Relaxed structures from a DFT study of C on In's site at the inversion domain boundary of the type IDB* on (10-10) in InN (P63mc)

They can include metastable forms and reference structures, such as a clean host or a free molecule. Learned potentials proposed many of the starting structures, and made any amorphous part.

A guest at one site (CIn143N144, charge +1), relaxed in r2SCAN:
288
Lattice="10.6427 0 0 0 11.4441 0 0 0 36.9844" pbc="T T T"
In 3.467 0.017 0.926
In 7.177 0.017 0.926
C 0 0.619 0.964
N 3.542 3.502 0.971
N 7.101 3.502 0.971
N 0 3.79 0.964
In 3.561 5.698 0.969
In 7.083 5.698 0.969
In 0 6.044 0.966
N 0 8.621 0.966
N 3.539 9.319 0.976
N 7.105 9.319 0.976
N 1.227 0.69 1.669
N 9.416 0.69 1.669
N 5.322 0.671 1.937
In 1.699 2.984 1.942
In 8.945 2.984 1.942
In 5.322 2.842 1.996
N 1.856 6.372 2.035
N 5.322 6.426 1.972
N 8.787 6.372 2.034
In 1.795 8.558 1.998
In 5.322 8.601 1.977
In 8.848 8.558 1.998
In 1.667 0.022 3.916
In 8.976 0.022 3.916
N 1.764 3.52 4.013
N 8.879 3.52 4.013
N 5.322 3.569 4.02
In 5.322 5.749 4.032
N 1.768 9.319 4.013
N 5.322 9.268 4.025
N 8.875 9.319 4.013
In 5.322 11.428 3.992
In 1.783 5.709 4.054
In 8.86 5.709 4.054
N 3.489 0.685 4.911
N 7.154 0.685 4.911
N 0 0.713 5.043
In 3.547 2.857 5.023
In 7.096 2.857 5.023
In 0 8.585 5.034
In 3.538 8.596 5.038
In 7.106 8.596 5.038
In 0 2.871 5.066
N 0 6.416 5.05
N 3.549 6.427 5.06
N 7.094 6.427 5.06
In 3.526 0.02 7.034
In 7.117 0.02 7.034
In 0 0.004 7.103
N 0 3.584 7.092
N 3.543 3.568 7.062
N 7.1 3.568 7.063
In 0 5.75 7.121
In 3.551 5.739 7.114
In 7.092 5.739 7.114
N 0 9.286 7.08
N 3.544 9.304 7.077
N 7.099 9.304 7.077
N 5.322 0.694 8.004
N 1.779 0.697 8.065
N 8.865 0.697 8.065
In 1.776 2.904 8.091
In 5.322 2.902 8.067
In 8.867 2.904 8.091
N 1.779 6.414 8.1
N 5.322 6.419 8.098
N 8.864 6.414 8.1
In 1.777 8.621 8.096
In 5.322 8.632 8.086
In 8.866 8.621 8.096
In 1.777 0.667 10.242
In 5.322 0.658 10.204
In 8.866 0.667 10.242
N 1.775 2.874 10.242
N 5.322 2.865 10.221
N 8.868 2.874 10.242
N 5.322 8.608 10.242
In 1.776 6.395 10.268
In 5.322 6.402 10.263
In 8.868 6.395 10.268
N 1.774 8.602 10.25
N 8.869 8.602 10.25
In 0 3.549 11.244
In 3.554 3.546 11.237
In 7.09 3.546 11.237
In 0 9.275 11.249
In 3.549 9.276 11.247
In 7.094 9.276 11.247
N 0 11.441 11.24
N 3.556 11.442 11.232
N 7.087 11.442 11.232
N 0 5.715 11.258
N 3.551 5.712 11.256
N 7.092 5.712 11.256
In 0 0.695 13.303
In 3.552 0.695 13.297
In 7.091 0.695 13.297
N 0 2.863 13.295
N 3.55 2.863 13.291
N 7.093 2.863 13.291
In 0 6.417 13.315
In 3.549 6.415 13.313
In 7.095 6.415 13.313
N 0 8.586 13.3
N 3.548 8.585 13.298
N 7.095 8.585 13.298
N 1.777 0.001 14.317
N 5.322 0 14.32
N 8.866 0.001 14.317
In 1.776 3.548 14.324
In 5.322 3.549 14.326
In 8.868 3.548 14.324
N 1.775 5.721 14.328
N 5.322 5.721 14.329
N 8.868 5.721 14.328
In 1.775 9.272 14.328
In 5.322 9.271 14.329
In 8.868 9.272 14.328
In 1.775 0.689 16.376
In 5.322 0.689 16.377
In 8.868 0.689 16.376
N 1.775 2.861 16.373
N 5.322 2.861 16.374
N 8.869 2.861 16.373
In 1.774 6.412 16.382
In 5.322 6.412 16.383
In 8.869 6.412 16.382
N 1.774 8.584 16.377
N 5.322 8.584 16.378
N 8.869 8.584 16.377
N 0 0.001 17.402
N 3.548 0.001 17.404
N 7.095 0.001 17.404
In 0 3.549 17.403
In 3.548 3.549 17.405
In 7.095 3.549 17.405
N 0 5.721 17.406
N 3.548 5.721 17.407
N 7.095 5.721 17.407
In 0 9.273 17.407
In 3.548 9.272 17.407
In 7.095 9.272 17.407
In 0 0.689 19.457
In 3.548 0.69 19.458
In 7.095 0.69 19.458
N 0 2.861 19.454
N 3.548 2.861 19.455
N 7.095 2.861 19.455
In 0 6.412 19.457
In 3.548 6.412 19.458
In 7.095 6.412 19.458
N 0 8.584 19.458
N 3.548 8.584 19.458
N 7.095 8.584 19.458
N 1.774 0.003 20.488
N 5.322 0.003 20.489
N 8.869 0.003 20.488
In 1.774 3.552 20.481
In 5.322 3.552 20.481
In 8.869 3.552 20.481
N 1.774 5.723 20.485
N 5.322 5.723 20.485
N 8.869 5.723 20.485
In 1.774 9.275 20.484
In 5.322 9.275 20.484
In 8.869 9.275 20.484
In 1.775 0.691 22.54
In 5.322 0.692 22.541
In 8.868 0.691 22.54
N 1.775 2.864 22.535
N 5.322 2.864 22.535
N 8.869 2.864 22.535
In 1.774 6.414 22.535
In 5.322 6.414 22.535
In 8.869 6.414 22.535
N 1.775 8.587 22.539
N 5.322 8.587 22.538
N 8.868 8.587 22.539
N 0 0.006 23.571
N 3.549 0.007 23.575
N 7.094 0.007 23.575
In 0 3.559 23.55
In 3.548 3.56 23.552
In 7.095 3.56 23.552
N 0 5.728 23.562
N 3.548 5.729 23.564
N 7.095 5.729 23.564
In 0 9.282 23.555
In 3.549 9.282 23.557
In 7.095 9.282 23.557
In 0 0.694 25.626
In 3.55 0.693 25.632
In 7.094 0.693 25.632
N 0 2.859 25.606
N 3.548 2.858 25.608
N 7.095 2.858 25.608
In 0 6.418 25.616
In 3.549 6.419 25.617
In 7.094 6.419 25.617
N 0 8.585 25.613
N 3.551 8.587 25.617
N 7.092 8.587 25.617
N 1.773 0.026 26.636
N 8.87 0.026 26.636
In 1.774 3.535 26.602
In 5.322 3.532 26.606
In 8.869 3.535 26.602
N 1.774 5.742 26.613
N 5.322 5.738 26.613
N 8.869 5.742 26.613
In 1.774 9.261 26.612
In 5.322 9.268 26.62
In 8.869 9.261 26.612
N 5.322 0.033 26.653
In 1.771 0.036 28.795
In 5.322 0.037 28.819
In 8.873 0.036 28.795
N 5.322 3.547 28.778
N 1.774 3.55 28.772
N 8.87 3.55 28.772
In 1.774 5.761 28.767
In 5.322 5.761 28.767
In 8.87 5.761 28.767
N 1.773 9.275 28.781
N 5.322 9.279 28.79
N 8.87 9.275 28.781
N 0 0.709 29.825
N 3.535 0.706 29.833
N 7.109 0.706 29.833
In 0 2.878 29.76
In 3.544 2.873 29.761
In 7.099 2.873 29.761
N 0 6.431 29.777
N 3.549 6.435 29.773
N 7.095 6.435 29.773
In 0 8.596 29.764
In 3.545 8.602 29.769
In 7.098 8.602 29.769
N 0 3.563 31.827
N 3.537 3.551 31.831
N 7.106 3.551 31.831
In 0 5.735 31.822
In 3.547 5.724 31.81
In 7.096 5.724 31.81
N 0 9.276 31.831
N 3.544 9.29 31.837
N 7.099 9.29 31.837
In 3.522 0.008 31.884
In 7.121 0.008 31.884
In 0 11.438 31.868
In 1.762 2.856 32.842
In 5.322 2.872 32.831
In 8.881 2.856 32.842
N 1.784 6.427 32.832
N 5.322 6.42 32.83
N 8.859 6.427 32.832
In 5.322 8.59 32.837
N 5.322 0.701 32.869
In 1.774 8.601 32.851
In 8.87 8.601 32.851
N 1.732 0.685 32.975
N 8.911 0.685 32.975
N 1.768 3.516 34.901
N 8.875 3.516 34.901
N 5.322 3.576 34.882
In 1.782 5.704 34.862
In 5.322 5.747 34.875
In 8.861 5.704 34.862
N 1.765 9.317 34.906
N 5.322 9.259 34.905
N 8.878 9.317 34.906
In 5.322 11.423 34.892
In 1.735 0.021 35.046
In 8.908 0.021 35.046
N 0 6.37 35.807
N 3.559 0.712 35.91
N 7.084 0.712 35.91
In 3.563 2.873 35.893
In 7.08 2.873 35.893
N 3.542 6.41 35.909
N 7.101 6.41 35.909
In 0 8.554 35.88
In 3.533 8.581 35.916
In 7.11 8.581 35.916
In 0 2.992 35.986
N 0 0.688 36.533

A guest at one site (CIn143N144, charge +1), relaxed in r2SCAN:
288
Lattice="10.6427 0 0 0 11.4441 0 0 0 36.9844" pbc="T T T"
N 0 3.604 0.894
In 0 5.756 0.944
In 3.471 11.406 0.909
In 7.172 11.406 0.909
N 3.483 3.478 1.004
N 7.16 3.478 1.004
In 3.512 5.695 0.978
In 7.131 5.695 0.978
N 3.543 9.27 0.981
N 7.1 9.27 0.981
N 0 9.872 1.293
C 0 11.229 1.635
N 1.233 0.438 1.909
N 9.409 0.438 1.909
N 5.322 0.639 1.936
In 1.65 2.747 1.928
In 8.993 2.747 1.928
In 5.322 2.822 1.961
N 5.322 6.365 1.97
N 1.749 6.493 1.979
N 8.894 6.494 1.979
In 5.322 8.542 1.984
In 1.769 8.669 2.019
In 8.875 8.669 2.019
N 1.754 3.486 3.963
N 5.322 3.511 4.007
N 8.889 3.486 3.963
In 1.766 5.684 4.001
In 5.322 5.681 4.026
In 8.877 5.684 4.001
N 5.321 9.228 4.028
In 5.321 11.395 3.994
N 1.77 9.238 4.084
N 8.873 9.238 4.085
In 1.718 11.383 4.092
In 8.925 11.383 4.092
N 3.53 0.66 4.98
N 7.113 0.66 4.98
In 3.537 2.836 5.01
In 7.106 2.836 5.01
N 0 6.346 5.05
N 3.538 6.359 5.034
N 7.105 6.359 5.034
N 0 0.679 5.111
In 0 2.844 5.059
In 0 8.507 5.087
In 3.557 8.526 5.062
In 7.086 8.526 5.062
N 0 3.537 7.095
N 3.54 3.527 7.058
N 7.103 3.527 7.058
In 0 5.699 7.129
In 3.545 5.694 7.108
In 7.098 5.694 7.108
N 0 9.251 7.11
N 3.55 9.262 7.088
N 7.093 9.262 7.088
In 3.545 11.426 7.084
In 7.098 11.426 7.084
In 0 11.414 7.163
N 1.789 0.657 8.097
N 5.322 0.664 8.054
N 8.854 0.657 8.097
In 1.779 2.864 8.096
In 5.322 2.87 8.07
In 8.864 2.864 8.096
N 1.779 6.379 8.099
N 5.322 6.378 8.086
N 8.864 6.379 8.099
In 1.782 8.586 8.11
In 5.322 8.59 8.102
In 8.861 8.586 8.11
In 5.322 0.647 10.24
N 1.775 2.854 10.248
N 5.322 2.853 10.226
N 8.868 2.854 10.248
In 1.78 0.648 10.27
In 8.863 0.648 10.27
In 1.776 6.366 10.272
In 5.322 6.365 10.261
In 8.867 6.366 10.272
N 1.776 8.574 10.259
N 5.322 8.572 10.252
N 8.867 8.574 10.259
In 0 3.529 11.248
In 3.553 3.527 11.244
In 7.09 3.527 11.244
N 0 5.693 11.261
N 3.551 5.691 11.259
N 7.092 5.691 11.259
In 0 9.251 11.254
In 3.551 9.251 11.255
In 7.092 9.251 11.255
N 0 11.417 11.253
N 3.557 11.417 11.252
N 7.086 11.417 11.252
In 0 0.679 13.314
In 3.552 0.679 13.312
In 7.091 0.679 13.312
N 0 2.846 13.299
N 3.55 2.846 13.296
N 7.093 2.846 13.296
In 0 6.401 13.318
In 3.549 6.4 13.316
In 7.094 6.4 13.316
N 0 8.569 13.304
N 3.549 8.568 13.304
N 7.094 8.568 13.304
In 1.775 3.536 14.326
In 5.322 3.537 14.329
In 8.868 3.536 14.326
N 1.775 5.708 14.327
N 5.322 5.708 14.33
N 8.868 5.708 14.327
In 1.775 9.259 14.331
In 5.322 9.258 14.334
In 8.869 9.259 14.331
N 1.776 11.431 14.323
N 5.322 11.429 14.329
N 8.867 11.431 14.323
In 1.775 0.683 16.379
In 5.322 0.683 16.382
In 8.868 0.683 16.379
N 1.775 2.853 16.373
N 5.322 2.853 16.376
N 8.869 2.853 16.373
In 1.774 6.404 16.382
In 5.322 6.404 16.384
In 8.869 6.404 16.382
N 1.774 8.575 16.377
N 5.322 8.575 16.38
N 8.869 8.575 16.377
In 0 3.545 17.401
In 3.547 3.546 17.404
In 7.096 3.546 17.404
N 0 5.717 17.402
N 3.547 5.717 17.404
N 7.096 5.717 17.404
In 0 9.268 17.404
In 3.547 9.268 17.406
In 7.096 9.268 17.406
N 0 11.439 17.399
N 3.547 11.439 17.402
N 7.096 11.439 17.402
In 0 0.692 19.451
In 3.547 0.691 19.453
In 7.096 0.691 19.453
N 0 2.863 19.45
N 3.548 2.863 19.452
N 7.096 2.863 19.452
In 0 6.413 19.453
In 3.548 6.413 19.455
In 7.096 6.413 19.455
N 0 8.585 19.452
N 3.548 8.584 19.454
N 7.096 8.584 19.454
N 1.773 0.005 20.476
N 5.322 0.005 20.476
N 8.87 0.005 20.476
In 1.774 3.557 20.476
In 5.322 3.557 20.476
In 8.87 3.557 20.476
N 1.774 5.728 20.479
N 5.322 5.727 20.479
N 8.87 5.728 20.479
In 1.774 9.279 20.477
In 5.322 9.279 20.477
In 8.87 9.279 20.477
In 1.773 0.702 22.526
In 5.322 0.702 22.526
In 8.87 0.702 22.526
N 1.773 2.874 22.528
N 5.322 2.874 22.528
N 8.87 2.874 22.528
In 1.774 6.424 22.528
In 5.322 6.424 22.528
In 8.87 6.424 22.528
N 1.773 8.596 22.529
N 5.322 8.596 22.529
N 8.87 8.596 22.529
N 3.547 0.019 23.549
N 7.096 0.019 23.549
In 0 3.573 23.544
In 3.548 3.573 23.543
In 7.096 3.573 23.543
In 0 9.295 23.545
In 3.547 9.295 23.544
In 7.096 9.295 23.544
N 0 0.019 23.553
N 0 5.741 23.555
N 3.548 5.741 23.553
N 7.096 5.741 23.553
In 0 0.715 25.606
In 3.547 0.715 25.602
In 7.097 0.715 25.602
N 0 2.88 25.601
N 3.548 2.88 25.599
N 7.096 2.88 25.599
In 0 6.437 25.607
In 3.547 6.436 25.606
In 7.096 6.436 25.606
N 0 8.602 25.602
N 3.546 8.601 25.599
N 7.097 8.601 25.599
N 1.775 0.043 26.601
N 5.322 0.038 26.59
N 8.869 0.043 26.601
In 1.775 3.561 26.597
In 5.322 3.561 26.595
In 8.869 3.561 26.597
N 1.774 5.767 26.605
N 5.322 5.769 26.604
N 8.869 5.767 26.605
In 1.774 9.282 26.599
In 5.322 9.277 26.594
In 8.869 9.282 26.598
In 5.322 0.074 28.744
In 1.776 0.077 28.758
In 8.868 0.077 28.758
N 1.776 3.591 28.764
N 5.322 3.591 28.76
N 8.868 3.591 28.764
In 1.774 5.797 28.762
In 5.322 5.795 28.762
In 8.869 5.797 28.762
N 1.775 9.313 28.767
N 5.322 9.309 28.763
N 8.868 9.313 28.767
In 0 2.917 29.746
In 3.55 2.916 29.748
In 7.093 2.916 29.748
N 0 0.753 29.758
N 3.556 0.751 29.755
N 7.087 0.751 29.755
N 0 6.478 29.769
N 3.548 6.472 29.774
N 7.095 6.472 29.774
In 0 8.644 29.754
In 3.549 8.636 29.75
In 7.094 8.636 29.75
In 3.557 0.05 31.798
In 7.086 0.05 31.798
In 0 0.071 31.811
N 0 3.611 31.808
N 3.555 3.608 31.812
N 7.089 3.608 31.812
In 0 5.776 31.811
In 3.547 5.773 31.818
In 7.096 5.773 31.818
N 0 9.342 31.822
N 3.552 9.324 31.82
N 7.092 9.324 31.82
N 1.797 0.753 32.799
N 8.846 0.753 32.799
In 1.776 2.922 32.821
In 5.322 2.911 32.829
In 8.868 2.922 32.821
N 1.771 6.48 32.843
N 8.872 6.48 32.843
In 1.773 8.648 32.825
In 5.322 8.632 32.833
In 8.871 8.648 32.825
N 5.322 0.737 32.854
N 5.322 6.462 32.853
In 5.322 0.04 34.89
In 1.742 0.083 34.861
In 8.902 0.083 34.861
N 1.774 3.642 34.873
N 5.322 3.578 34.904
N 8.869 3.642 34.874
In 5.322 5.746 34.884
In 1.756 5.804 34.887
In 8.888 5.804 34.888
N 1.797 9.339 34.905
N 5.322 9.31 34.905
N 8.846 9.339 34.905
N 0 0.742 35.801
In 0 2.835 35.835
N 3.531 0.732 35.914
N 7.112 0.732 35.914
In 3.525 2.904 35.887
In 7.118 2.904 35.887
N 3.549 6.423 35.932
N 7.095 6.423 35.932
N 0 6.598 35.946
In 3.552 8.588 35.9
In 7.091 8.588 35.9
In 0 8.783 35.884

A guest at one site (CIn143N144, charge +1), relaxed in r2SCAN:
288
Lattice="10.6427 0 0 0 11.4441 0 0 0 36.9844" pbc="T T T"
In 3.467 0.004 0.927
In 7.176 0.004 0.927
C 0 0.604 0.964
N 3.538 3.505 0.974
N 7.105 3.505 0.974
N 0 3.732 0.964
In 3.553 5.702 0.972
In 7.09 5.702 0.972
In 0 5.921 0.967
N 0 8.964 0.967
N 3.538 9.307 0.979
N 7.105 9.307 0.979
N 1.228 0.684 1.67
N 9.415 0.684 1.67
N 5.322 0.668 1.933
In 1.707 2.947 1.945
In 8.936 2.947 1.945
In 5.322 2.84 1.992
N 1.823 6.387 2.012
N 5.322 6.42 1.972
N 8.82 6.387 2.012
In 1.762 8.572 1.978
In 5.322 8.596 1.979
In 8.881 8.572 1.978
In 1.665 0.009 3.913
In 8.978 0.009 3.913
N 1.764 3.523 4.006
N 8.879 3.523 4.006
N 5.322 3.562 4.019
In 1.778 5.713 4.041
In 5.322 5.74 4.032
In 8.865 5.713 4.041
N 1.768 9.307 4.009
N 5.322 9.267 4.024
N 8.875 9.307 4.009
In 5.322 11.427 3.99
N 3.486 0.682 4.906
N 7.157 0.682 4.906
N 0 0.71 5.039
In 3.545 2.854 5.02
In 7.098 2.854 5.02
N 0 6.412 5.047
N 3.545 6.422 5.049
N 7.098 6.422 5.049
In 0 8.582 5.033
In 3.536 8.592 5.032
In 7.107 8.592 5.032
In 0 2.869 5.06
In 3.526 0.016 7.03
In 7.117 0.016 7.03
In 0 0.002 7.099
N 0 3.579 7.088
N 3.542 3.564 7.059
N 7.101 3.564 7.059
In 0 5.745 7.117
In 3.549 5.735 7.107
In 7.094 5.735 7.107
N 0 9.283 7.079
N 3.544 9.299 7.072
N 7.099 9.299 7.072
N 5.322 0.691 8
N 1.779 0.693 8.062
N 8.864 0.693 8.062
In 1.776 2.9 8.088
In 5.322 2.899 8.063
In 8.867 2.9 8.088
N 1.779 6.411 8.096
N 5.322 6.415 8.089
N 8.865 6.411 8.096
In 1.777 8.618 8.093
In 5.322 8.628 8.081
In 8.866 8.618 8.093
In 1.777 0.663 10.24
In 5.322 0.654 10.2
In 8.866 0.663 10.24
N 1.775 2.87 10.239
N 5.322 2.861 10.217
N 8.868 2.87 10.239
N 1.774 8.598 10.247
N 5.322 8.603 10.238
N 8.869 8.598 10.247
In 1.776 6.391 10.264
In 5.322 6.397 10.256
In 8.868 6.391 10.264
In 0 3.545 11.241
In 3.554 3.541 11.234
In 7.089 3.541 11.234
In 0 9.27 11.246
In 3.55 9.271 11.244
In 7.094 9.271 11.244
N 0 11.437 11.237
N 3.557 11.438 11.229
N 7.086 11.438 11.229
N 0 5.711 11.255
N 3.552 5.708 11.252
N 7.091 5.708 11.252
In 0 0.69 13.301
In 3.552 0.69 13.295
In 7.091 0.69 13.295
N 0 2.858 13.293
N 3.55 2.859 13.288
N 7.093 2.859 13.288
In 0 6.412 13.313
In 3.549 6.411 13.31
In 7.094 6.411 13.31
N 0 8.582 13.298
N 3.549 8.581 13.295
N 7.095 8.581 13.295
In 1.776 3.544 14.322
In 5.322 3.545 14.324
In 8.867 3.544 14.322
N 1.775 5.717 14.326
N 5.322 5.717 14.327
N 8.868 5.717 14.326
In 1.775 9.268 14.326
In 5.322 9.267 14.327
In 8.868 9.268 14.326
N 1.777 11.441 14.315
N 5.322 11.44 14.319
N 8.866 11.441 14.315
In 1.775 0.685 16.374
In 5.322 0.685 16.376
In 8.868 0.685 16.374
N 1.775 2.857 16.372
N 5.322 2.856 16.373
N 8.869 2.857 16.372
In 1.774 6.407 16.381
In 5.322 6.407 16.382
In 8.869 6.407 16.381
N 1.774 8.58 16.376
N 5.322 8.579 16.376
N 8.869 8.58 16.376
In 0 3.545 17.402
In 3.548 3.545 17.404
In 7.095 3.545 17.404
N 0 5.717 17.405
N 3.548 5.717 17.406
N 7.095 5.717 17.406
In 0 9.268 17.406
In 3.548 9.268 17.406
In 7.095 9.268 17.406
N 0 11.441 17.402
N 3.548 11.44 17.404
N 7.095 11.44 17.404
In 0 0.685 19.457
In 3.548 0.685 19.457
In 7.095 0.685 19.457
N 0 2.857 19.454
N 3.548 2.857 19.455
N 7.095 2.857 19.455
In 0 6.408 19.457
In 3.548 6.408 19.458
In 7.095 6.408 19.458
N 0 8.58 19.457
N 3.548 8.58 19.457
N 7.095 8.58 19.457
In 1.774 3.547 20.481
In 5.322 3.547 20.482
In 8.869 3.547 20.481
N 1.774 5.72 20.486
N 5.322 5.72 20.486
N 8.869 5.72 20.486
In 1.774 9.271 20.484
In 5.322 9.271 20.484
In 8.869 9.271 20.484
N 1.774 11.443 20.489
N 5.322 11.443 20.489
N 8.869 11.443 20.489
In 1.775 0.687 22.541
In 5.322 0.688 22.542
In 8.868 0.687 22.541
N 1.775 2.86 22.536
N 5.322 2.86 22.536
N 8.868 2.86 22.536
In 1.775 6.41 22.536
In 5.322 6.41 22.536
In 8.869 6.41 22.536
N 1.775 8.583 22.539
N 5.322 8.583 22.539
N 8.868 8.583 22.539
N 0 0.002 23.572
N 3.549 0.003 23.577
N 7.094 0.003 23.577
In 0 3.555 23.551
In 3.548 3.555 23.554
In 7.095 3.555 23.554
N 0 5.724 23.564
N 3.548 5.725 23.566
N 7.095 5.725 23.566
In 0 9.278 23.556
In 3.549 9.278 23.558
In 7.094 9.278 23.558
In 0 0.69 25.627
In 3.55 0.689 25.634
In 7.093 0.689 25.634
N 0 2.855 25.608
N 3.549 2.855 25.61
N 7.095 2.855 25.61
In 0 6.414 25.618
In 3.549 6.415 25.62
In 7.094 6.415 25.62
N 0 8.581 25.614
N 3.551 8.583 25.618
N 7.092 8.583 25.618
N 1.773 0.022 26.638
N 8.87 0.022 26.638
In 1.774 3.531 26.605
In 5.322 3.529 26.61
In 8.869 3.531 26.605
N 1.774 5.738 26.616
N 5.322 5.735 26.618
N 8.869 5.738 26.616
In 1.774 9.257 26.614
In 5.322 9.264 26.623
In 8.869 9.257 26.614
N 5.322 0.029 26.656
In 1.771 0.031 28.797
In 5.322 0.033 28.822
In 8.872 0.031 28.797
N 1.774 3.546 28.775
N 5.322 3.543 28.783
N 8.87 3.546 28.775
In 1.774 5.756 28.771
In 5.322 5.756 28.773
In 8.869 5.756 28.771
N 1.773 9.271 28.783
N 5.322 9.274 28.793
N 8.87 9.271 28.783
N 0 0.704 29.828
N 3.534 0.702 29.836
N 7.109 0.702 29.836
In 0 2.873 29.763
In 3.544 2.869 29.765
In 7.099 2.869 29.765
N 0 6.427 29.781
N 3.548 6.431 29.78
N 7.096 6.431 29.78
In 0 8.592 29.767
In 3.545 8.598 29.773
In 7.098 8.598 29.773
N 3.537 3.547 31.836
N 7.106 3.547 31.836
N 0 3.557 31.83
In 0 5.729 31.825
In 3.545 5.721 31.818
In 7.098 5.721 31.818
N 0 9.273 31.833
N 3.542 9.284 31.841
N 7.101 9.284 31.841
In 3.521 0.004 31.888
In 7.122 0.004 31.888
In 0 11.435 31.872
In 1.763 2.853 32.847
In 5.322 2.868 32.834
In 8.88 2.853 32.847
N 1.779 6.422 32.843
N 5.322 6.417 32.835
N 8.864 6.422 32.843
In 5.322 8.587 32.839
N 5.322 0.696 32.872
In 1.771 8.597 32.856
In 8.873 8.597 32.856
N 1.732 0.681 32.981
N 8.911 0.681 32.981
N 1.764 3.519 34.906
N 8.879 3.519 34.906
N 5.322 3.57 34.887
In 1.775 5.708 34.875
In 5.322 5.742 34.879
In 8.868 5.708 34.875
N 1.763 9.305 34.91
N 5.322 9.258 34.907
N 8.88 9.305 34.91
In 5.322 11.422 34.895
In 1.734 0.007 35.05
In 8.909 0.007 35.05
N 0 6.384 35.849
N 3.557 0.709 35.913
N 7.086 0.709 35.913
In 3.56 2.871 35.896
In 7.083 2.871 35.896
N 3.542 6.406 35.912
N 7.101 6.406 35.912
In 0 8.567 35.921
In 3.534 8.577 35.917
In 7.109 8.577 35.917
In 0 2.955 35.978
N 0 0.683 36.532
